Relaxed structures: amorphous Zr0.9Be0.1O1.9 on 4H-SiC

The learned potential PET-MAD made the insulator by melting and quenching. DFT then relaxed each cell, the stacks only partly.

A periodic stack with two interfaces, and hydrogen caps where the channel is cut (Be3C120H24O73Si120Zr29), relaxed in r2SCAN:
369
Lattice="9.2284 5.328 0 -9.2284 5.328 0 0 0 43.6197" pbc="T T T"
Si -6.133 5.343 -0.004
Si -3.073 5.361 0.018
Si -4.612 2.675 0.062
Si 6.126 5.317 0.081
Si -4.617 7.983 0.138
C -0.019 1.778 0.598
C 3.06 1.767 0.642
C -7.683 4.44 0.562
C -1.54 4.443 0.58
C 1.541 4.428 0.595
C -4.613 4.458 0.639
C 7.693 4.457 0.642
C -0.003 7.108 0.551
C 3.084 7.072 0.598
C 6.144 7.104 0.643
C 4.6 4.43 0.687
C -3.056 7.119 0.653
Si -3.075 1.776 2.525
Si -0.007 1.777 2.498
Si 3.069 1.771 2.526
Si -7.688 4.44 2.491
Si -4.616 4.446 2.523
Si -1.537 4.439 2.493
Si 1.54 4.437 2.492
Si 4.607 4.441 2.544
Si 7.693 4.442 2.518
Si -3.066 7.107 2.527
Si -0.001 7.104 2.477
Si 3.076 7.09 2.499
C -1.538 0.888 3.142
C 1.538 0.888 3.142
C -6.152 3.552 3.142
C -3.076 3.552 3.142
C 0 3.552 3.142
C 3.076 3.552 3.142
C 6.152 3.552 3.142
C -4.614 6.216 3.142
C -1.538 6.216 3.142
C 1.538 6.216 3.142
C 4.614 6.216 3.142
C 0 8.88 3.142
Si -1.538 0.888 5.036
Si 1.538 0.888 5.036
Si -6.152 3.552 5.036
Si -3.076 3.552 5.036
Si 0 3.552 5.036
Si 3.076 3.552 5.036
Si 6.152 3.552 5.036
Si -4.614 6.216 5.036
Si -1.538 6.216 5.036
Si 1.538 6.216 5.036
Si 4.614 6.216 5.036
Si 0 8.88 5.036
C -3.076 1.776 5.666
C 0 1.776 5.666
C 3.076 1.776 5.666
C -7.69 4.44 5.666
C -4.614 4.44 5.666
C -1.538 4.44 5.666
C 1.538 4.44 5.666
C 4.614 4.44 5.666
C 7.69 4.44 5.666
C -3.076 7.104 5.666
C 0 7.104 5.666
C 3.076 7.104 5.666
Si -3.076 1.776 7.554
Si 0 1.776 7.554
Si 3.076 1.776 7.554
Si -7.69 4.44 7.554
Si -4.614 4.44 7.554
Si -1.538 4.44 7.554
Si 1.538 4.44 7.554
Si 4.614 4.44 7.554
Si 7.69 4.44 7.554
Si -3.076 7.104 7.554
Si 0 7.104 7.554
Si 3.076 7.104 7.554
C 0 0 8.178
C -4.614 2.664 8.178
C -1.538 2.664 8.178
C 1.538 2.664 8.178
C 4.614 2.664 8.178
C -6.152 5.328 8.178
C -3.076 5.328 8.178
C 0 5.328 8.178
C 3.076 5.328 8.178
C 6.152 5.328 8.178
C -1.538 7.992 8.178
C 1.538 7.992 8.178
Si 0 0 10.071
Si -4.614 2.664 10.071
Si -1.538 2.664 10.071
Si 1.538 2.664 10.071
Si 4.614 2.664 10.071
Si -6.152 5.328 10.071
Si -3.076 5.328 10.071
Si 0 5.328 10.071
Si 3.076 5.328 10.071
Si 6.152 5.328 10.071
Si -1.538 7.992 10.071
Si 1.538 7.992 10.071
C -3.076 1.776 10.702
C 0 1.776 10.702
C 3.076 1.776 10.702
C -7.69 4.44 10.702
C -4.614 4.44 10.702
C -1.538 4.44 10.702
C 1.538 4.44 10.702
C 4.614 4.44 10.702
C 7.69 4.44 10.702
C -3.076 7.104 10.702
C 0 7.104 10.702
C 3.076 7.104 10.702
H -3.076 1.776 11.772
H 0 1.776 11.772
H 3.076 1.776 11.772
H -7.69 4.44 11.772
H -4.614 4.44 11.772
H -1.538 4.44 11.772
H 1.538 4.44 11.772
H 4.614 4.44 11.772
H 7.69 4.44 11.772
H -3.076 7.104 11.772
H 0 7.104 11.772
H 3.076 7.104 11.772
H -3.076 1.776 15.632
H 0 1.776 15.632
H 3.076 1.776 15.632
H -7.69 4.44 15.632
H -4.614 4.44 15.632
H -1.538 4.44 15.632
H 1.538 4.44 15.632
H 4.614 4.44 15.632
H 7.69 4.44 15.632
H -3.076 7.104 15.632
H 0 7.104 15.632
H 3.076 7.104 15.632
C -3.076 1.776 16.702
C 0 1.776 16.702
C 3.076 1.776 16.702
C -7.69 4.44 16.702
C -4.614 4.44 16.702
C -1.538 4.44 16.702
C 1.538 4.44 16.702
C 4.614 4.44 16.702
C 7.69 4.44 16.702
C -3.076 7.104 16.702
C 0 7.104 16.702
C 3.076 7.104 16.702
Si 0 0 17.333
Si -4.614 2.664 17.333
Si -1.538 2.664 17.333
Si 1.538 2.664 17.333
Si 4.614 2.664 17.333
Si -6.152 5.328 17.333
Si -3.076 5.328 17.333
Si 0 5.328 17.333
Si 3.076 5.328 17.333
Si 6.152 5.328 17.333
Si -1.538 7.992 17.333
Si 1.538 7.992 17.333
C 0 0 19.227
C -4.614 2.664 19.227
C -1.538 2.664 19.227
C 1.538 2.664 19.227
C 4.614 2.664 19.227
C -6.152 5.328 19.227
C -3.076 5.328 19.227
C 0 5.328 19.227
C 3.076 5.328 19.227
C 6.152 5.328 19.227
C -1.538 7.992 19.227
C 1.538 7.992 19.227
Si -3.076 1.776 19.85
Si 0 1.776 19.85
Si 3.076 1.776 19.85
Si -7.69 4.44 19.85
Si -4.614 4.44 19.85
Si -1.538 4.44 19.85
Si 1.538 4.44 19.85
Si 4.614 4.44 19.85
Si 7.69 4.44 19.85
Si -3.076 7.104 19.85
Si 0 7.104 19.85
Si 3.076 7.104 19.85
C -3.076 1.776 21.738
C 0 1.776 21.738
C 3.076 1.776 21.738
C -7.69 4.44 21.738
C -4.614 4.44 21.738
C -1.538 4.44 21.738
C 1.538 4.44 21.738
C 4.614 4.44 21.738
C 7.69 4.44 21.738
C -3.076 7.104 21.738
C 0 7.104 21.738
C 3.076 7.104 21.738
Si -1.538 0.888 22.369
Si 1.538 0.888 22.369
Si -6.152 3.552 22.369
Si -3.076 3.552 22.369
Si 0 3.552 22.369
Si 3.076 3.552 22.369
Si 6.152 3.552 22.369
Si -4.614 6.216 22.369
Si -1.538 6.216 22.369
Si 1.538 6.216 22.369
Si 4.614 6.216 22.369
Si 0 8.88 22.369
C -1.538 0.888 24.262
C 1.538 0.888 24.262
C -6.152 3.552 24.262
C -3.076 3.552 24.262
C 0 3.552 24.262
C 3.076 3.552 24.262
C 6.152 3.552 24.262
C -4.614 6.216 24.262
C -1.538 6.216 24.262
C 1.538 6.216 24.262
C 4.614 6.216 24.262
C 0 8.88 24.262
Si -0.002 1.776 24.887
Si -4.613 4.435 24.901
Si -1.544 4.433 24.89
Si 1.544 4.443 24.884
Si 4.613 4.439 24.897
Si -6.151 7.101 24.891
Si -3.08 7.102 24.894
Si 0.002 7.111 24.901
Si 3.083 7.104 24.896
Si 6.143 7.104 24.884
Si -1.532 9.765 24.909
Si 1.539 9.762 24.902
C -0.004 1.779 26.774
C -4.607 4.432 26.807
C -1.551 4.416 26.785
C 4.612 4.436 26.795
C 1.549 4.453 26.775
C -6.152 7.1 26.785
C -3.086 7.096 26.781
C 0.004 7.115 26.8
C 3.093 7.102 26.793
C 6.12 7.095 26.765
C -1.524 9.763 26.804
C 1.551 9.751 26.787
Si -1.577 2.611 27.366
Si -4.616 2.668 27.444
Si 1.542 2.671 27.355
Si 4.611 2.664 27.402
Si -9.202 5.323 27.431
Si -6.146 5.316 27.42
Si -3.075 5.327 27.41
Si -0.011 5.336 27.354
Si 3.086 5.338 27.41
Si 6.16 5.317 27.411
Si -1.548 7.985 27.43
Si 1.557 7.983 27.433
O 0.178 0.107 29.035
O -1.689 2.469 29.045
O 1.548 2.725 29.029
O -0.066 5.241 28.972
O 6.165 5.41 29.016
O -1.684 7.891 29.043
O 4.603 2.712 29.065
O -6.131 5.342 29.052
O -3.089 5.349 29.078
O 3.105 5.395 29.1
O 1.753 7.894 29.065
O -4.64 2.705 29.16
Be 6.761 6.51 29.815
Zr -0.099 3.657 30.117
Zr -7.554 6.059 30.303
Zr 3.008 7.124 30.365
Zr -3.013 7.278 30.385
Zr 3.404 3.725 30.558
Zr -3.634 4.07 30.684
O 0.063 1.828 31.191
O 2.873 2.065 31.291
O -1.707 3.831 31.298
O 1.383 4.388 31.288
O 5.32 3.571 31.446
O 6.38 6.517 31.369
O -3.893 5.742 31.482
O -7.665 4.757 31.753
O 1.485 7.235 31.775
O -5.175 3.057 31.919
O 3.646 5.487 31.869
O -1.692 7.389 31.887
Zr -1.314 1.99 32.546
Zr 5.567 5.026 32.819
Zr 1.483 5.498 32.927
Zr 1.583 8.801 33.119
O -2.814 3.287 33.463
O 7.448 5.636 33.598
O -0.194 3.2 33.816
Zr -1.672 7.373 33.779
Zr -4.738 2.907 33.977
O -0.338 5.779 33.969
O -0.179 8.763 34.035
O 2.573 7.04 34.071
O 5.981 3.453 34.312
O 2.362 4.337 34.311
O -6.23 4.258 34.505
O 5.021 6.352 34.521
Zr -1.71 4.287 34.847
O 0.722 0.767 34.864
O -2.83 6.029 34.904
Zr 1.184 2.853 35.311
Zr 8.292 4.862 35.435
O -3.459 3.245 35.944
Zr 2.834 5.897 35.876
O -5.822 7.104 36.044
Be 5.782 6.847 36.066
Zr -6.976 5.298 36.206
Zr -3.735 7.627 36.185
O -0.575 3.49 36.329
O -1.588 8.178 36.296
O 7.269 6.279 36.546
O 1.513 7.033 36.628
O 1.969 4.223 36.705
O 0.522 9.673 36.827
O 4.541 6.352 36.965
O 1.217 1.705 37.214
O 4.696 3.651 37.45
O -5.762 4.306 37.361
O -3.415 6.211 37.632
Zr -3.874 4.331 37.8
Zr -0.05 7.843 37.754
Zr -0.75 2.095 38.052
Zr 2.744 2.961 38.08
O -2.24 3.325 38.747
Zr 4.787 5.408 38.807
O 0.484 6.338 39.136
O -1.18 8.719 39.093
O 2.95 4.69 39.214
O 0.794 3.155 39.302
O -0.338 0.754 39.449
O 6.487 6.188 39.632
O -6.055 6.946 39.606
O 4.158 7.293 39.614
O -7.453 4.519 39.738
O -4.348 4.503 39.864
O 5.414 3.855 40.088
Zr 1.189 4.952 40.304
Zr 1.307 1.026 40.544
Zr -3.147 2.624 40.543
Zr 7.542 4.477 40.619
Zr 3.034 8.709 40.626
Zr -4.404 6.479 40.755
Be 4.702 4.25 41.5
O -1.744 2.627 41.944
O 3.22 5.04 41.904
O 0.097 5.231 41.941
O 9.163 5.335 41.935
O -6.048 5.417 41.897
O 1.754 7.949 41.945
O -1.618 8.246 41.946
O 1.492 2.515 41.959
O -4.591 2.808 42.039
O -3.192 5.525 42.005
O 4.581 2.689 42.102
O 5.962 5.209 42.072
Si -1.567 2.66 43.588
Si 1.523 2.65 43.588
Si 0.012 5.314 43.563
Si 3.088 5.276 43.553
Si 9.21 5.331 43.6
Si -1.546 8.034 43.561
Si 1.561 7.967 43.573

A periodic stack with two interfaces, and hydrogen caps where the channel is cut (Be3C120H24O73Si120Zr29), relaxed in r2SCAN:
369
Lattice="9.2284 5.328 0 -9.2284 5.328 0 0 0 43.7179" pbc="T T T"
Si -1.542 2.661 0.04
Si -3.038 5.314 -0.002
Si 3.103 5.279 0.014
Si 1.561 7.926 0.018
C 0.006 1.751 0.609
C -4.59 4.414 0.586
C -1.519 4.436 0.639
C 1.54 4.423 0.602
C 4.638 4.406 0.617
C -6.162 7.09 0.589
C -3.063 7.099 0.597
C 0.004 7.098 0.63
C 3.087 7.057 0.64
C 6.156 7.081 0.618
C 1.572 9.747 0.57
C -1.513 9.754 0.611
Si 0.003 1.769 2.512
Si 3.073 1.773 2.501
Si -7.684 4.437 2.499
Si -4.61 4.434 2.499
Si -1.535 4.443 2.518
Si 1.537 4.437 2.506
Si 4.62 4.432 2.51
Si -3.072 7.106 2.5
Si -0.002 7.103 2.514
Si 3.078 7.092 2.52
Si 6.15 7.099 2.51
Si -1.533 9.764 2.508
C -1.538 0.888 3.142
C 1.538 0.888 3.142
C -6.152 3.552 3.142
C -3.076 3.552 3.142
C 0 3.552 3.142
C 3.076 3.552 3.142
C 6.152 3.552 3.142
C -4.614 6.216 3.142
C -1.538 6.216 3.142
C 1.538 6.216 3.142
C 4.614 6.216 3.142
C 0 8.88 3.142
Si -1.538 0.888 5.036
Si 1.538 0.888 5.036
Si -6.152 3.552 5.036
Si -3.076 3.552 5.036
Si 0 3.552 5.036
Si 3.076 3.552 5.036
Si 6.152 3.552 5.036
Si -4.614 6.216 5.036
Si -1.538 6.216 5.036
Si 1.538 6.216 5.036
Si 4.614 6.216 5.036
Si 0 8.88 5.036
C -3.076 1.776 5.666
C 0 1.776 5.666
C 3.076 1.776 5.666
C -7.69 4.44 5.666
C -4.614 4.44 5.666
C -1.538 4.44 5.666
C 1.538 4.44 5.666
C 4.614 4.44 5.666
C 7.69 4.44 5.666
C -3.076 7.104 5.666
C 0 7.104 5.666
C 3.076 7.104 5.666
Si -3.076 1.776 7.554
Si 0 1.776 7.554
Si 3.076 1.776 7.554
Si -7.69 4.44 7.554
Si -4.614 4.44 7.554
Si -1.538 4.44 7.554
Si 1.538 4.44 7.554
Si 4.614 4.44 7.554
Si 7.69 4.44 7.554
Si -3.076 7.104 7.554
Si 0 7.104 7.554
Si 3.076 7.104 7.554
C 0 0 8.178
C -4.614 2.664 8.178
C -1.538 2.664 8.178
C 1.538 2.664 8.178
C 4.614 2.664 8.178
C -6.152 5.328 8.178
C -3.076 5.328 8.178
C 0 5.328 8.178
C 3.076 5.328 8.178
C 6.152 5.328 8.178
C -1.538 7.992 8.178
C 1.538 7.992 8.178
Si 0 0 10.071
Si -4.614 2.664 10.071
Si -1.538 2.664 10.071
Si 1.538 2.664 10.071
Si 4.614 2.664 10.071
Si -6.152 5.328 10.071
Si -3.076 5.328 10.071
Si 0 5.328 10.071
Si 3.076 5.328 10.071
Si 6.152 5.328 10.071
Si -1.538 7.992 10.071
Si 1.538 7.992 10.071
C -3.076 1.776 10.702
C 0 1.776 10.702
C 3.076 1.776 10.702
C -7.69 4.44 10.702
C -4.614 4.44 10.702
C -1.538 4.44 10.702
C 1.538 4.44 10.702
C 4.614 4.44 10.702
C 7.69 4.44 10.702
C -3.076 7.104 10.702
C 0 7.104 10.702
C 3.076 7.104 10.702
H -3.076 1.776 11.772
H 0 1.776 11.772
H 3.076 1.776 11.772
H -7.69 4.44 11.772
H -4.614 4.44 11.772
H -1.538 4.44 11.772
H 1.538 4.44 11.772
H 4.614 4.44 11.772
H 7.69 4.44 11.772
H -3.076 7.104 11.772
H 0 7.104 11.772
H 3.076 7.104 11.772
H -3.076 1.776 15.632
H 0 1.776 15.632
H 3.076 1.776 15.632
H -7.69 4.44 15.632
H -4.614 4.44 15.632
H -1.538 4.44 15.632
H 1.538 4.44 15.632
H 4.614 4.44 15.632
H 7.69 4.44 15.632
H -3.076 7.104 15.632
H 0 7.104 15.632
H 3.076 7.104 15.632
C -3.076 1.776 16.702
C 0 1.776 16.702
C 3.076 1.776 16.702
C -7.69 4.44 16.702
C -4.614 4.44 16.702
C -1.538 4.44 16.702
C 1.538 4.44 16.702
C 4.614 4.44 16.702
C 7.69 4.44 16.702
C -3.076 7.104 16.702
C 0 7.104 16.702
C 3.076 7.104 16.702
Si 0 0 17.333
Si -4.614 2.664 17.333
Si -1.538 2.664 17.333
Si 1.538 2.664 17.333
Si 4.614 2.664 17.333
Si -6.152 5.328 17.333
Si -3.076 5.328 17.333
Si 0 5.328 17.333
Si 3.076 5.328 17.333
Si 6.152 5.328 17.333
Si -1.538 7.992 17.333
Si 1.538 7.992 17.333
C 0 0 19.227
C -4.614 2.664 19.227
C -1.538 2.664 19.227
C 1.538 2.664 19.227
C 4.614 2.664 19.227
C -6.152 5.328 19.227
C -3.076 5.328 19.227
C 0 5.328 19.227
C 3.076 5.328 19.227
C 6.152 5.328 19.227
C -1.538 7.992 19.227
C 1.538 7.992 19.227
Si -3.076 1.776 19.85
Si 0 1.776 19.85
Si 3.076 1.776 19.85
Si -7.69 4.44 19.85
Si -4.614 4.44 19.85
Si -1.538 4.44 19.85
Si 1.538 4.44 19.85
Si 4.614 4.44 19.85
Si 7.69 4.44 19.85
Si -3.076 7.104 19.85
Si 0 7.104 19.85
Si 3.076 7.104 19.85
C -3.076 1.776 21.738
C 0 1.776 21.738
C 3.076 1.776 21.738
C -7.69 4.44 21.738
C -4.614 4.44 21.738
C -1.538 4.44 21.738
C 1.538 4.44 21.738
C 4.614 4.44 21.738
C 7.69 4.44 21.738
C -3.076 7.104 21.738
C 0 7.104 21.738
C 3.076 7.104 21.738
Si -1.538 0.888 22.369
Si 1.538 0.888 22.369
Si -6.152 3.552 22.369
Si -3.076 3.552 22.369
Si 0 3.552 22.369
Si 3.076 3.552 22.369
Si 6.152 3.552 22.369
Si -4.614 6.216 22.369
Si -1.538 6.216 22.369
Si 1.538 6.216 22.369
Si 4.614 6.216 22.369
Si 0 8.88 22.369
C -1.538 0.888 24.262
C 1.538 0.888 24.262
C -6.152 3.552 24.262
C -3.076 3.552 24.262
C 0 3.552 24.262
C 3.076 3.552 24.262
C 6.152 3.552 24.262
C -4.614 6.216 24.262
C -1.538 6.216 24.262
C 1.538 6.216 24.262
C 4.614 6.216 24.262
C 0 8.88 24.262
Si -0.005 1.777 24.9
Si 3.075 1.778 24.9
Si -7.69 4.445 24.906
Si -4.619 4.446 24.896
Si -1.538 4.439 24.903
Si 1.526 4.443 24.907
Si 4.62 4.445 24.894
Si 7.694 4.443 24.897
Si -3.08 7.106 24.905
Si -0.001 7.106 24.897
Si 3.079 7.112 24.881
Si 6.145 7.1 24.905
C -0.021 1.793 26.791
C 3.065 1.8 26.788
C -1.553 4.445 26.794
C -7.69 4.465 26.814
C -4.633 4.472 26.799
C 1.505 4.466 26.817
C 4.621 4.47 26.78
C 7.702 4.458 26.795
C -3.093 7.123 26.814
C -0.01 7.127 26.779
C 3.074 7.14 26.755
C 6.127 7.107 26.806
Si 3.066 5.365 27.337
Si 0.007 0.03 27.427
Si -4.631 2.702 27.404
Si -1.564 2.67 27.437
Si 1.515 2.679 27.407
Si 4.586 2.709 27.438
Si -3.084 5.335 27.395
Si 6.173 5.325 27.443
Si -6.166 5.372 27.44
Si -1.542 8.013 27.397
Si 1.533 8.003 27.408
Si -0.049 5.369 27.463
O 1.494 2.573 29.032
O 3.078 5.451 28.96
O 1.597 7.942 29.027
O 0.041 0.044 29.101
O -1.709 2.589 29.056
O -4.628 2.817 29.087
O 4.515 2.862 29.052
O -3.114 5.317 29.062
O 6.336 5.283 29.119
O -6.144 5.435 29.122
O -0.271 5.515 29.082
O -1.557 8.051 29.058
Zr -3.087 1.851 30.344
Zr -1.629 6.262 30.385
Zr 1.511 1.304 30.547
Zr 3.927 4.199 30.477
Zr -4.667 4.765 30.461
Zr 2.638 6.97 30.453
Zr -1.221 9.706 30.458
O 4.505 6.161 30.968
O 2.796 2.753 31.429
O 2.16 5.19 31.401
O -3.563 6.198 31.389
O 3.492 8.618 31.424
O -1.268 7.99 31.522
O 7.307 5.997 31.55
O 0.561 10.281 31.585
O -3.175 3.432 31.665
O -6.146 5.731 31.797
O 1.278 7.7 31.842
O 0.305 2.383 31.869
O 5.24 3.561 31.864
O -0.704 5.436 32.034
Zr -4.83 7.315 32.623
Zr 2.075 9.38 32.612
Zr 1.27 4.015 32.816
Zr -0.157 7.057 33.101
Zr -1.182 1.791 33.218
Be -3.454 3.767 33.223
O -4.399 4.891 33.825
O 2.831 3.409 33.935
O 1.117 5.765 34.07
O -2.624 2.858 34.201
O -0.147 3.185 34.338
O 1.613 8.457 34.348
O -1.315 7.983 34.413
O 8.297 5.699 34.538
O -4.29 7.554 34.584
O 4.082 6.001 34.88
Zr 4.061 4.022 35.427
Zr 2.398 6.757 35.36
Zr -4.38 5.797 35.639
Zr -1.202 9.425 35.706
Zr -1.484 3.252 36.06
O 6.104 4.141 36.34
O -6.182 5.788 36.443
O -3.484 4.114 36.45
O 2.214 5.095 36.573
O -0.764 5.029 36.808
Be -1.344 6.467 36.88
O -2.896 6.71 36.898
O -0.463 7.777 36.962
O 0.365 10.2 37.037
O 0.323 2.674 37.077
O 3.856 2.996 37.134
O 2.875 7.999 37.077
O -2.532 2.02 37.49
Zr 1.558 1.106 37.585
Zr -4.395 3.066 37.936
Zr 1.001 4.535 38.078
Zr -3.606 8.233 38.05
Zr 1.089 8.482 38.129
Be 6.606 6.36 38.781
O 0.665 6.481 38.882
O 6.441 4.531 39.066
O -7.452 5.179 39.175
O 1.477 2.715 39.347
O -4.303 4.543 39.26
O 5.13 6.858 39.33
O -5.012 7.552 39.546
O 2.828 4.992 39.56
O -0.623 4.422 39.68
O -2.467 6.912 39.687
O 2.651 8.173 39.717
O -1.3 1.11 39.789
O -0.057 8.709 39.945
Zr -0.626 6.516 40.478
Zr -0.327 2.702 40.585
Zr -4.107 6.005 40.566
Zr 3.619 6.697 40.636
Zr 2.996 3.382 40.701
Zr 7.563 4.551 40.733
Zr 1.728 9.592 40.964
O 1.435 2.704 42.006
O -6.044 5.309 41.987
O -4.735 7.87 42.04
O -1.451 8.046 42.022
O 0.083 10.57 42.008
O -1.485 2.706 42.144
O 3.171 5.152 42.078
O 6.247 5.218 42.073
O -3.005 5.371 42.083
O -0.004 5.442 42.074
O 4.502 7.788 42.078
O 1.629 7.864 42.086
Si 1.515 2.656 43.696
Si -6.1 5.319 43.686
Si 0.004 5.335 43.702
Si 6.171 5.303 43.71
Si 4.615 7.94 43.693
Si -4.61 7.962 43.684
Si -1.517 7.983 43.678
Si 0.018 10.634 43.704
